Relaxed structures from a DFT study of F on O's site in a stack of amorphous SiO2 between Mo(110) electrodes with 1.8 more O per nm²

They can include metastable forms and reference structures, such as a clean host or a free molecule. Learned potentials proposed many of the starting structures, and made any amorphous part.

A periodic cell (Mo80O88Si42), relaxed in HSE06:
210
Lattice="10.3305 0 0 -0.961 10.8722 0 0.6395 -0.0669 28.3016" pbc="T T T"
Mo 0.2 2.495 0.047
Mo 0.091 5.189 0.014
Mo 2.934 1.791 0.129
Mo 7.982 3.136 0.082
Mo 5.29 3.83 0.096
Mo 2.728 4.347 0.098
Mo 5.057 6.492 0.08
Mo 2.409 7.219 0.078
Mo -0.154 7.816 0.122
Mo 7.358 8.588 0.098
Mo -0.493 10.729 0.094
Mo 8.129 0.502 0.16
Mo 7.705 5.92 0.17
Mo 2.057 9.887 0.193
Mo 4.351 0.032 2.166
Mo 9.328 1.431 2.234
Mo 6.689 2.144 2.236
Mo 4.115 2.777 2.248
Mo 1.42 3.475 2.227
Mo 6.485 4.842 2.226
Mo 3.84 5.524 2.205
Mo 8.871 6.853 2.228
Mo 6.192 7.577 2.192
Mo 3.584 8.206 2.245
Mo 0.954 8.921 2.246
Mo 8.642 9.57 2.207
Mo 5.976 10.297 2.208
Mo 1.628 0.78 2.271
Mo 9.103 4.149 2.253
Mo 1.168 6.173 2.252
Mo 8.133 0.435 4.421
Mo 5.512 1.094 4.44
Mo 2.867 1.757 4.423
Mo 7.905 3.149 4.438
Mo 2.614 4.489 4.438
Mo 7.413 8.582 4.439
Mo 4.777 9.254 4.415
Mo 2.127 9.94 4.441
Mo -0.505 10.616 4.448
Mo 0.19 2.476 4.482
Mo 5.271 3.821 4.462
Mo -0.025 5.194 4.475
Mo 7.654 5.864 4.464
Mo 5.016 6.524 4.45
Mo 2.381 7.224 4.46
Mo -0.27 7.896 4.463
Mo 4.318 0.091 6.598
Mo 9.349 1.471 6.643
Mo 1.433 3.483 6.632
Mo 3.789 5.537 6.645
Mo 6.192 7.587 6.637
Mo 3.535 8.218 6.644
Mo 0.917 8.902 6.647
Mo 1.621 0.766 6.666
Mo 6.684 2.132 6.696
Mo 4.02 2.814 6.66
Mo 9.07 4.176 6.716
Mo 6.451 4.831 6.685
Mo 1.168 6.18 6.721
Mo 8.824 6.915 6.72
Mo 8.578 9.632 6.682
Mo 5.964 10.264 6.655
Mo 5.374 1.141 8.695
Mo 2.899 1.704 8.738
Mo 5.037 6.562 8.718
Mo 2.143 9.913 8.741
Mo -0.099 5.07 8.757
Mo -0.288 8.051 8.805
Mo 4.772 9.37 8.801
Mo -0.526 10.511 8.827
Mo 8.117 0.519 8.851
Mo 0.115 2.554 8.853
Mo 7.799 3.032 8.863
Mo 5.185 3.987 8.912
Mo 2.565 4.379 8.912
Mo 7.619 6.077 8.885
Mo 2.456 7.269 8.881
Mo 7.368 8.56 9.01
O 1.775 2.791 9.968
O 6.18 10.048 10.009
O 9.799 0.906 10.275
O 9.094 5.807 10.327
O 6.643 3.62 10.502
O 3.955 6.981 10.495
Si 1.191 9.131 10.783
Si 4.237 5.387 10.882
O 0.453 7.595 10.904
O 2.691 4.938 11.305
Si 9.702 6.546 11.653
Si 7.546 8.629 11.809
Si 9.687 0.714 11.913
Si 6.582 4.16 12.039
O 5.28 5.121 12.15
O 8.13 10.14 12.196
O 1.369 9.481 12.343
O 0.32 5.454 12.405
O 8.639 7.484 12.427
O 8.92 2.007 12.505
O 8.117 4.659 12.477
O 0.799 0.788 12.584
Si 1.76 4.734 12.611
O 6.248 8.658 12.899
O 1.738 3.162 12.981
O 3.872 9.901 12.99
O 6.694 3.003 13.209
Si 8.334 3.252 13.347
Si 2.339 10.072 13.478
Si 1.636 1.674 13.618
O 2.977 0.775 13.803
O 2.477 5.488 13.821
Si 5.145 9.355 13.852
O 9.188 3.5 14.699
O 5.623 10.68 14.697
O 2.089 9.137 14.783
O 4.532 8.307 14.96
O 0.913 1.886 15.059
O 5.631 2.294 15.42
Si 2.509 5.22 15.408
Si 0.105 3.134 15.725
O 3.867 4.38 15.696
Si 3.088 8.241 15.709
Si 6.436 0.932 15.835
O 1.159 4.388 15.868
O 2.58 6.723 15.999
O 7.936 1.286 16.303
Si 5.071 3.516 16.327
O 6.359 4.428 16.773
O 5.671 0.458 17.183
O 9.841 2.67 17.181
O 3.039 8.954 17.166
O 5.291 6.756 17.38
Si 8.835 1.443 17.63
O 4.453 2.84 17.656
Si 6.445 5.646 17.833
O 0.536 9.54 17.841
O 9.649 0.081 17.888
O 3.259 0.566 18.012
Si 4.668 1.325 18.133
O 7.987 6.111 18.088
Si 2.088 9.84 18.115
Si 9.56 9.9 18.719
Si 4.516 6.566 18.832
O 2.949 6.133 18.915
O 8.788 8.489 18.901
O 7.918 1.637 18.983
O 0.226 6.489 19.097
Si 8.969 6.9 19.147
O 5.613 5.391 19.251
O 5.326 1.391 19.604
O 4.764 7.921 19.633
O 2.448 9.513 19.635
Si 1.636 6.22 19.898
Si 6.834 1.022 20.054
O -0.363 10.564 20.148
O 5.912 10.275 20.161
O 8.42 6.58 20.631
O 1.484 4.845 20.731
Si 5.269 8.926 20.773
O 1.966 7.368 20.988
Si 2.42 8.916 21.115
O 7.07 1.622 21.536
O 6.477 8.23 21.572
O 3.931 9.14 21.692
Si -0.098 10.44 21.747
Si 7.455 6.972 21.847
O 1.29 9.646 22.001
Si 1.325 4.301 22.237
O 10.331 3.362 22.333
O 6.548 5.723 22.258
O 8.903 9.702 22.31
O 1.041 0.963 22.539
O 2.568 3.318 22.659
Si 7.408 1.507 23.102
O 8.313 7.37 23.161
O 8.975 1.206 23.294
Si 10.369 2.015 23.251
O 4.918 4.162 23.314
O 1.285 5.525 23.302
Si 8.421 8.908 23.626
Si 5.809 5.449 23.652
O 7.228 2.916 23.841
O 6.503 0.414 23.879
Si 3.592 3.482 23.894
O 4.887 6.654 24.164
O 7.07 9.315 24.423
O 9.671 9.079 24.645
O 4.369 9.07 24.747
O 4.011 2.194 24.78
O 0.424 2.499 24.754
O 6.88 5.198 24.858
Si 1.778 5.593 24.867
Si 5.676 10.035 24.903
O 2.958 4.494 24.979
O 2.466 7.082 25.08
Si 7.239 3.679 25.244
Si 4.041 7.548 25.197
O 0.465 5.029 25.708
O 8.641 3.505 26.044
Si 10.366 3.413 26.084
O 6.031 3.116 26.192
Si 9.74 9.029 26.219
Si 4.497 2.345 26.356
O 5.713 10.443 26.481
O 4.564 7.444 26.774
O 9.249 7.61 26.886
O 0.877 9.317 26.868
O 8.788 10.118 27.005
O 2.412 5.58 27.26
Mo 5.452 9.147 28.17
Mo 6.122 0.882 28.277
